Relaxed surfaces of YGa (Cmcm)

Miller indices refer to the conventional cell with roughly a = 4.3 Å, b = 10.9 Å, c = 4.1 Å. A slab's termination, or an adsorbate's site, needn't be the most stable one. Unless it was free, the lattice is the bulk crystal's, which may come from another functional.

A (010) slab (6 Ga and 6 Y atoms, net moment 1.3 μB), relaxed in r2SCAN:
12
Lattice="4.0703 0 0 0 4.3197 0 0 0 29.2022" pbc="T T F"
Y 1.018 0 7.757
Ga 3.053 2.16 8.331
Ga 1.018 2.16 9.955
Y 3.053 0 10.694
Y 1.018 2.16 13.091
Ga 3.053 0 13.794
Ga 1.018 0 15.409
Y 3.053 2.16 16.112
Y 1.018 0 18.508
Ga 3.053 2.16 19.247
Ga 1.018 2.16 20.871
Y 3.053 0 21.445
